Relaxed structures: amorphous Ge39Se48Te13

A learned potential made each cell by melting and quenching, and DFT then relaxed it at 0 K.

A cell of the glass, with its volume free (Ge39Se48Te13), relaxed in r2SCAN+rVV10:
100
Lattice="14.3301 0 0 0 14.3301 0 0 0 14.3301" pbc="T T T"
Se 8.837 3.006 0.112
Se 14.089 5.923 0.381
Ge 11.815 4.543 0.462
Ge 13.898 1.607 1.121
Ge 4.941 10.79 1.122
Ge 10.019 8.302 1.18
Te 12.693 9.281 1.43
Ge 13.352 13.564 1.469
Se 1.918 1.909 1.604
Se 3.321 5.803 1.789
Se 10.224 5.907 2.031
Se 5.698 8.767 2.344
Se 1.757 9.048 2.328
Se 11.256 13.292 2.471
Te 12.467 3.065 2.645
Ge 4.512 3.739 2.589
Ge 14.245 7.265 2.595
Te 7.191 1.139 2.868
Se 6.698 4.975 2.994
Se 4.454 12.139 2.95
Ge 3.554 7.743 3.085
Te 0.678 12.682 3.266
Te 8.339 11.308 3.513
Ge 1.772 0.716 3.679
Ge 1.113 4.284 4.282
Ge 5.827 10.495 4.325
Ge 7.441 3.255 4.377
Ge 10.213 5.893 4.445
Ge 7.83 13.594 4.52
Ge 12.551 13.566 4.591
Se 3.78 0.413 4.789
Se 3.589 4.167 4.904
Se 9.829 3.531 5.009
Se 8.701 7.45 5.249
Se 11.992 11.193 5.212
Se 0.562 1.98 5.331
Se 12.347 6.42 5.331
Se 3.947 7.524 5.493
Se 9.765 0.165 5.624
Se 0.384 9.116 5.845
Ge 3.004 2.152 6.399
Se 6.404 13.53 6.488
Te 6.037 3.518 6.592
Se 0.898 5.43 6.59
Ge 10.58 8.468 6.637
Ge 2.502 8.864 6.847
Ge 13.638 10.922 6.92
Ge 12.916 4.718 7.128
Se 3.773 10.85 7.126
Se 0.488 13.003 7.132
Te 8.583 10.449 7.178
Ge 8.269 0.23 7.505
Ge 10.787 12.105 7.508
Ge 10.337 3.803 7.583
Se 11.767 1.73 7.717
Ge 2.836 5.373 8.276
Ge 2.362 12.272 8.397
Te 7.902 2.643 8.453
Se 3.899 14.07 8.584
Se 12.358 10.501 8.829
Se 10.282 7.323 8.946
Se 2.341 7.801 8.998
Se 6.504 8.07 9.2
Ge 8.705 9.005 9.337
Se 0.792 1.909 9.448
Se 9.121 13.47 9.451
Ge 13.907 8.012 9.578
Ge 10.942 0.743 9.68
Te 13.115 5.315 9.939
Se 4.567 2.91 9.976
Ge 1.206 4.263 9.962
Ge 2.924 1.206 10.182
Se 5.438 11.265 10.517
Se 1.588 11.535 10.513
Se 12.681 13.685 10.453
Se 10.365 2.579 11.056
Ge 6.387 6.91 11.239
Se 9.12 10.443 11.218
Se 7.698 4.978 11.3
Se 4.071 6.459 11.536
Se 6.947 0.732 11.759
Ge 3.99 4.157 11.925
Ge 3.574 11.837 11.859
Se 0.037 8.748 11.957
Ge 6.95 10.414 12.167
Se 1.693 4.034 12.342
Te 3.152 0.11 12.607
Ge 8.983 1.474 12.672
Ge 12.391 14.199 12.723
Te 10.539 7.269 13.037
Se 13.43 1.981 13.144
Se 6.742 8.273 13.178
Se 10.142 13.859 13.422
Ge 12.998 7.765 13.598
Se 13.595 12.43 13.733
Ge 5.602 0.86 13.808
Ge 7.348 4.877 13.788
Se 5.11 3.432 13.87
Te 2.915 10.308 13.882
Te 7.001 11.876 14.296

A cell of the glass, with its volume free (Ge39Se48Te13), relaxed in r2SCAN+rVV10:
100
Lattice="14.3854 0 0 0 14.3854 0 0 0 14.3854" pbc="T T T"
Te 11.263 5.706 0.043
Ge 9.001 11.189 0.199
Ge 10.425 3.232 0.539
Se 6.896 12.248 0.599
Te 0.179 4.355 0.689
Ge 1.424 2.112 0.775
Se 8.395 9.037 1.016
Ge 12.664 11.293 1.142
Se 10.565 12.589 1.493
Te 1.428 7.939 1.556
Se 14.139 0.725 1.726
Ge 9.909 7.272 1.661
Ge 12.761 2.794 2.013
Se 3.669 13.761 2.407
Ge 3.059 1.685 2.565
Te 7.772 6.056 2.584
Se 4.952 3.14 2.839
Te 8.992 3.604 2.823
Ge 13.47 6.499 3.056
Se 7.595 14.333 3.156
Se 11.456 7.992 3.311
Te 13.773 11.396 3.508
Ge 1.018 9.381 3.677
Ge 5.414 13.74 3.988
Se 2.9 5.986 4.058
Se 12.838 4.09 4.438
Se 9.757 10.899 4.548
Se 6.035 11.5 4.5
Se 1.87 2.258 4.581
Se 3.125 10.237 4.568
Ge 3.643 3.817 4.703
Ge 8.122 12.592 4.805
Ge 9.86 1.065 4.857
Ge 10.492 4.877 4.886
Se 12.274 0.26 5.047
Se 14.239 7.881 5.244
Se 6.39 8.01 5.609
Se 4.902 0.427 6.023
Ge 1.769 6.571 6.035
Ge 6.775 2.035 6.058
Ge 4.401 9.063 6.305
Ge 12.569 2.534 6.505
Se 10.072 2.93 6.499
Se 5.113 4.18 6.529
Se 10.567 8.102 6.612
Se 8.783 14.006 6.605
Ge 10.328 10.484 6.861
Ge 3.335 12.233 6.943
Se 0.497 14.252 7.12
Se 12.599 11.159 7.221
Ge 12.602 13.536 7.159
Se 1.143 4.659 7.281
Se 8.239 5.485 7.521
Se 3.012 7.715 7.677
Se 5.186 10.747 7.861
Ge 6.571 7.264 7.986
Se 1.521 10.828 8.223
Se 11.979 5.002 8.472
Se 6.737 1.853 8.626
Ge 4.394 2.889 8.631
Ge 11.591 7.389 8.629
Se 8.872 11.062 8.62
Te 11.155 0.468 8.94
Se 13.877 8.046 8.866
Ge 14.183 5.697 8.999
Ge 1.25 13.003 8.992
Ge 8.38 8.704 9.236
Ge 7.607 4.045 9.285
Se 3.553 13.584 9.273
Se 0.598 2.282 9.43
Se 5.451 4.936 9.999
Ge 3.893 11.147 10.155
Ge 13.263 0.929 10.363
Se 10.366 7.997 10.503
Te 9.611 3.544 10.796
Se 14.313 13.231 10.926
Se 6.339 11.554 11.034
Se 0.516 5.558 11.268
Ge 0.515 3.215 11.644
Te 7.116 8.749 11.692
Ge 4.081 8.276 11.817
Te 1.214 9.411 12.123
Ge 12.783 10.722 12.226
Te 9.998 11.656 12.232
Se 12.817 2.194 12.335
Ge 5.811 5.111 12.473
Se 7.805 6.328 12.556
Te 2.444 1.909 12.775
Se 8.431 0.405 13.129
Se 3.817 6.124 13.116
Te 3.307 12.918 13.074
Ge 8.568 2.793 13.168
Ge 5.448 11.551 13.234
Se 6.13 2.944 13.307
Ge 10.72 14.067 13.454
Ge 14.212 7.788 13.726
Se 13.837 12.376 13.831
Se 4.568 9.438 14.021
Se 12.167 9.259 14.33
Ge 2.186 10.691 14.316

A cell of the glass, with its volume free (Ge39Se48Te13), relaxed in r2SCAN+rVV10:
100
Lattice="14.223 0 0 0 14.223 0 0 0 14.223" pbc="T T T"
Ge 10.617 10.887 0.002
Ge 6.776 4.513 0.102
Se 2.477 6.154 0.353
Se 6.16 8.668 0.582
Se 12.893 10.94 0.634
Te 12.698 6.811 0.719
Se 3.043 0.928 0.812
Se 0.152 3.292 0.76
Se 6.869 2.103 0.85
Se 1.559 9.713 1.309
Se 9.319 6.177 1.517
Ge 3.745 12.925 1.539
Ge 8.285 8.287 1.801
Ge 3.977 7.336 1.85
Se 5.044 5.056 1.98
Se 9.385 10.416 1.98
Ge 13.48 4.792 2.281
Se 6.086 13.324 2.258
Se 11.573 3.936 3.486
Se 2.033 12.977 3.456
Ge 6.512 5.859 3.848
Te 12.029 8.277 3.758
Se 4.677 10.106 3.781
Ge 10.027 6.031 4.015
Se 7.438 8.243 4.003
Se 14.035 1.351 4.232
Se 3.438 2.449 4.226
Ge 5.685 1.293 4.35
Te 0.844 5.302 4.275
Ge 6.015 12.017 4.272
Se 8.146 4.008 4.411
Ge 2.752 11.019 4.734
Se 1.225 9.192 4.767
Se 13.1 12.23 4.797
Se 8.908 0.426 4.924
Ge 2.021 0.783 4.96
Se 7.926 10.999 5.288
Ge 13.261 3.563 5.537
Se 4.703 6.051 5.482
Ge 13.583 7.187 5.729
Se 10.665 9.19 5.746
Se 5.08 13.514 5.799
Ge 12.515 0.153 6.028
Ge 8.552 2.396 6.166
Ge 12.06 10.977 6.432
Ge 8.676 12.963 6.585
Se 11.842 5.834 6.914
Ge 1.239 9.59 7.109
Se 2.856 11.362 7.078
Te 6.109 2.337 7.178
Ge 5.921 4.954 7.168
Ge 1.803 0.739 7.456
Te 8.283 5.933 7.508
Se 2.082 3.162 7.653
Se 10.301 2.585 7.767
Se 10.746 12.467 7.79
Se 13.964 14.204 8.137
Se 13.441 10.061 8.206
Se 2.123 7.722 8.327
Se 5.513 8.727 8.478
Se 3.633 14.004 8.719
Ge 6.811 10.901 8.785
Te 9.169 9.581 8.879
Te 7.53 13.848 8.873
Se 4.67 5.314 9.165
Ge 12.58 5.769 9.187
Ge 7.518 7.623 9.288
Ge 9.08 1.636 9.592
Se 12.926 3.433 9.718
Ge 1.066 3.383 9.808
Ge 0.454 6.958 9.889
Ge 3.887 9.921 10.218
Ge 3.891 1.352 10.446
Ge 5.407 3.373 10.355
Se 11.035 0.604 10.648
Se 10.833 6.359 10.644
Ge 11.389 8.87 10.811
Se 1.717 5.321 11.025
Se 12.412 11.76 11.078
Ge 9.993 12.478 11.091
Te 7.9 3.302 11.216
Se 1.695 1.703 11.356
Te 6.273 11.016 11.508
Se 7.466 6.81 11.572
Te 0.002 8.718 11.784
Se 5.218 0.107 11.997
Se 3.803 8.17 11.954
Ge 6.096 8.557 12.389
Te 1.926 12.192 12.375
Te 4.43 4.015 12.811
Se 9.863 9.19 12.794
Ge 13.638 12.304 13.011
Ge 11.162 0.826 13.111
Ge 13.003 4.424 13.169
Se 9.637 13.169 13.635
Se 13.39 0.374 13.682
Ge 4.938 1.645 13.829
Te 10.489 3.216 13.774
Ge 3.374 10.766 14.139
Ge 0.865 7.831 14.21

A cell of the glass, with its volume free (Ge39Se48Te13), relaxed in r2SCAN+rVV10:
100
Lattice="14.424 0 0 0 14.424 0 0 0 14.424" pbc="T T T"
Se 12.682 0.341 0.039
Ge 3.427 5.723 0.087
Se 7.381 9.951 0.253
Se 3.529 9.788 0.409
Te 5.674 7.03 0.46
Ge 14.318 4.943 0.622
Se 9.073 13.463 0.623
Se 3.425 3.523 0.678
Se 1.864 0.176 0.754
Se 12.17 5.811 1.036
Ge 9.263 11.124 1.158
Se 5.324 13.188 1.322
Se 1.467 6.592 1.37
Ge 5.444 10.83 1.36
Ge 6.506 4.551 1.567
Se 10.344 2.308 1.659
Se 14.244 3.036 2.087
Ge 11.963 3.863 2.43
Se 8.491 5.535 2.535
Se 12.54 12.517 2.58
Se 6.531 1.98 2.685
Ge 2.001 4.447 3.248
Se 9.454 10.32 3.414
Se 5.89 9.828 3.509
Ge 8.944 3.412 3.663
Se 4.61 5.379 3.682
Se 13.027 8.653 3.772
Ge 11.765 10.647 3.839
Ge 5.088 2.967 4.158
Se 2.397 8.442 4.235
Se 3.05 12.354 4.32
Se 2.978 1.94 4.513
Se 11.333 4.403 4.596
Ge 11.988 13.679 4.619
Ge 3.978 10.234 4.848
Te 9.839 0.55 4.977
Te 13.985 0.92 4.997
Ge 0.521 12.205 4.979
Se 0.512 5.338 5.18
Ge 0.325 9.634 5.171
Se 7.387 7.091 5.704
Ge 5.495 5.774 5.908
Se 12.132 11.653 6
Se 6.368 3.451 6.189
Ge 1.805 6.957 6.195
Ge 11.383 2.339 6.353
Ge 3.044 1.092 6.838
Ge 3.548 12.949 6.893
Se 6.671 0.133 6.958
Se 3.973 9.98 7.204
Se 0.376 8.47 7.322
Se 9.797 8.814 7.292
Se 11.952 5.758 7.423
Ge 14.251 0.354 7.55
Se 9.276 2.94 7.642
Ge 5.223 1.854 7.74
Te 0.977 12.415 7.714
Te 3.773 6.184 7.77
Ge 7.59 8.008 8.026
Se 9.339 12.628 8.045
Se 1.268 2.163 8.216
Ge 6.176 10.272 8.307
Se 12.201 0.252 8.643
Ge 6.964 12.728 8.588
Ge 10.351 4.613 8.81
Ge 9.95 10.514 8.907
Ge 12.96 6.075 9.506
Se 0.878 5.766 9.578
Se 8.6 5.986 9.747
Se 3.546 13.967 9.683
Se 5.734 2.666 9.909
Te 12.423 10.525 9.889
Ge 2.204 1.431 10.728
Ge 12.238 8.068 10.724
Te 5.191 9.66 10.731
Ge 5.381 0.466 10.845
Te 11.855 4.148 10.884
Te 2.473 10.275 10.86
Se 7.16 13.428 10.928
Te 8.518 9.854 10.975
Ge 12.634 0.903 11.081
Ge 9.786 7.565 11.232
Se 0.511 13.957 11.31
Se 10.691 13.677 11.484
Ge 0.837 6.166 11.906
Te 9.14 1.573 12.208
Se 3.086 6.659 12.336
Ge 6.957 6.157 12.54
Se 13.691 7.846 12.643
Se 4.41 1.081 12.922
Se 0.286 4.054 12.892
Ge 2.629 11.321 13.22
Te 7.266 3.506 13.448
Se 9.204 6.906 13.407
Ge 0.243 13.722 13.714
Ge 10.004 3.65 13.818
Ge 11.034 13.128 13.766
Se 0.312 11.364 13.872
Ge 3.675 13.505 14.044
Te 11.337 10.543 14.127

A cell of the glass, with its volume free (Ge39Se48Te13), relaxed in r2SCAN+rVV10:
100
Lattice="14.377 0 0 0 14.377 0 0 0 14.377" pbc="T T T"
Se 0.102 13.691 0.194
Se 6.677 5.513 0.392
Se 12.925 6.182 0.35
Ge 8.896 5.441 1.173
Se 4.064 10.123 1.177
Ge 7.328 1.695 1.465
Se 4.121 14.345 1.524
Ge 3.107 8.001 1.722
Se 11.307 9.166 1.69
Se 8.049 11.1 1.717
Ge 4.573 5.033 1.757
Ge 8.98 13.32 1.782
Ge 10.974 6.796 1.862
Se 11.345 13.038 2.098
Se 12.888 2.39 2.2
Te 9.408 3.252 2.338
Se 2.037 2.694 2.45
Se 0.885 8.173 2.647
Se 1.066 12.174 2.847
Se 4.777 7.091 3.173
Ge 0.187 1.024 3.311
Ge 3.977 1.546 3.332
Ge 3.327 12.904 3.273
Ge 4.588 10.807 3.426
Se 7.98 0.234 3.454
Te 1.813 4.832 3.848
Ge 7.053 10.741 3.828
Te 5.712 3.351 3.993
Se 11.87 5.971 3.953
Se 7.918 6.332 3.96
Ge 1.146 10.129 3.983
Ge 11.86 2.745 4.346
Ge 7.719 8.57 4.834
Se 3.469 0.066 5.102
Ge 9.921 6.329 5.296
Se 13.508 9.839 5.297
Se 11.239 0.054 5.416
Ge 4.091 5.102 5.385
Te 3.249 9.787 5.41
Se 14.269 2.319 5.525
Se 7.824 12.002 5.736
Se 9.817 8.608 6.001
Se 6.029 8.61 6.546
Ge 13.224 0.472 6.608
Se 0.609 13.253 6.659
Se 10.115 4.461 6.784
Ge 0.542 8.044 6.803
Te 6.719 1.374 6.963
Se 3.517 3.16 7.142
Ge 13.863 11.282 7.257
Ge 10.093 1.182 7.526
Ge 6.71 10.728 7.454
Se 6.514 5.35 7.741
Te 12.498 7.262 7.805
Se 3.168 6.92 8.07
Te 11.56 11.382 8.317
Se 4.858 11.945 8.344
Se 0.286 4.133 8.364
Se 1.07 9.97 8.478
Ge 5.551 3.162 8.632
Ge 2.518 4.743 8.609
Ge 8.652 4.911 8.638
Se 12.465 1.201 8.743
Se 9.162 13.558 8.915
Ge 7.51 0.855 9.343
Ge 5.428 7.497 9.346
Se 7.716 10.128 9.533
Ge 13.735 5.889 9.661
Se 9.499 6.891 9.718
Se 3.563 0.553 9.88
Ge 13.446 9.123 10.032
Ge 11.755 13.469 10.162
Te 8.992 2.876 10.254
Ge 5.628 10.971 10.412
Se 3.298 4.577 10.831
Te 0.321 13.105 10.781
Ge 5.69 0.37 11.044
Se 12.403 4.452 11.049
Se 0.613 7.317 11.004
Te 3.923 9.21 11.218
Ge 3.222 2.274 11.469
Se 6.046 5.984 11.475
Ge 8.209 6.926 11.729
Ge 13.703 10.908 11.943
Se 11.51 8.344 12.194
Te 5.982 12.563 12.397
Se 1.109 2.567 12.504
Ge 14.206 0.584 12.579
Ge 11.645 6.011 12.61
Se 5.225 2.013 12.74
Se 11.484 11.627 12.741
Se 8.021 8.931 12.802
Te 11.648 1.184 12.925
Se 9.466 5.129 13.087
Ge 5.486 7.908 13.232
Te 2.844 6.512 14.058
Se 0.226 10.089 14.1
Se 8.55 0.134 14.19
Ge 12.745 8.678 14.26
Ge 12.124 13.384 14.287

A cell of the glass, with its volume free (Ge39Se48Te13), relaxed in r2SCAN+rVV10:
100
Lattice="14.4534 0 0 0 14.4534 0 0 0 14.4534" pbc="T T T"
Se 1.039 6.362 0.049
Ge 10.945 8.877 0.232
Se 5.259 2.058 0.294
Te 4.655 7.864 0.354
Ge 0.074 8.497 0.437
Ge 14.28 11.957 0.374
Te 5.102 11.389 0.506
Te 1.514 3.045 1.012
Ge 5.302 5.447 0.999
Te 11.724 11.541 1.107
Ge 2.057 0.513 1.153
Ge 8.979 6.215 1.341
Se 1.342 10.245 1.376
Se 12.705 3.967 1.511
Ge 3.959 3.415 1.795
Se 12.719 7.835 1.865
Se 9.161 8.459 1.954
Te 8.512 12.515 2.059
Te 14.418 13.874 2.185
Ge 10.531 4.536 2.407
Se 7.094 5.312 2.512
Ge 11.742 0.814 2.734
Te 3.914 14.106 2.749
Te 9.255 2.283 2.882
Ge 6.051 11.898 3.028
Ge 12.814 10.112 3.203
Se 6.087 9.409 3.392
Ge 13.218 4.164 3.823
Ge 3.945 1.973 3.89
Se 0.886 5.143 4.312
Ge 9.619 12.01 4.308
Se 6.198 2.201 4.548
Se 11.314 5.407 4.514
Se 2.573 8.896 4.594
Se 13.031 1.941 4.67
Se 10.849 10.053 4.718
Se 0.173 11.776 4.867
Se 11.139 13.841 4.91
Se 4.948 5.958 5.149
Ge 10.345 1.827 5.442
Ge 7.077 9.547 5.463
Se 2.306 2.124 5.661
Se 8.429 7.617 5.857
Se 13.44 8.191 5.913
Ge 0.792 9.758 5.965
Se 7.951 11.697 6.029
Ge 3.684 7.627 6.242
Ge 0.284 6.225 6.376
Se 8.451 4.237 6.47
Ge 6.052 1.105 6.633
Ge 6.883 5.944 6.584
Se 4.773 13.551 6.559
Ge 2.677 0.128 6.947
Ge 0.912 12.8 6.914
Se 8.292 0.594 7.23
Te 5.136 9.599 7.383
Te 13.405 4.45 7.718
Se 2.155 6.704 7.796
Se 13.535 14.027 7.876
Se 1.472 10.725 8.046
Se 5.369 2.615 8.281
Ge 7.861 2.815 8.489
Se 6.035 6.046 8.832
Te 9.138 8.709 9.04
Se 2.553 0.926 9.219
Ge 6.611 8.288 9.207
Se 10.913 1.463 9.38
Se 13.198 8.155 9.442
Se 10.826 12.049 9.444
Se 7.076 12.032 9.528
Se 10.309 5.15 9.67
Ge 0.395 0.128 9.771
Ge 12.605 5.852 9.786
Ge 9.032 10.882 10.402
Ge 7.341 0.039 10.489
Se 3.674 12.215 10.516
Ge 9.879 14.002 10.489
Se 0.191 12.553 11.1
Se 14.204 1.971 11.175
Ge 5.609 11.18 11.237
Se 2.337 8.152 11.289
Te 7.277 3.299 11.412
Ge 14.435 7.776 11.429
Se 5.776 8.767 11.35
Ge 11.852 1.67 11.521
Ge 9.525 4.596 11.857
Se 13.698 5.571 11.893
Se 3.687 4.706 12.166
Ge 2.274 11.827 12.533
Se 11.142 14.155 12.587
Se 8.978 10.949 12.812
Se 13.555 9.41 12.903
Se 7.055 14.297 12.935
Se 11.218 3.424 13.025
Ge 2.986 6.764 13.139
Te 8.84 6.68 13.235
Ge 6.822 12 13.168
Ge 14.259 13.985 13.166
Se 2.342 14.356 13.284
Ge 5.647 4.041 13.446
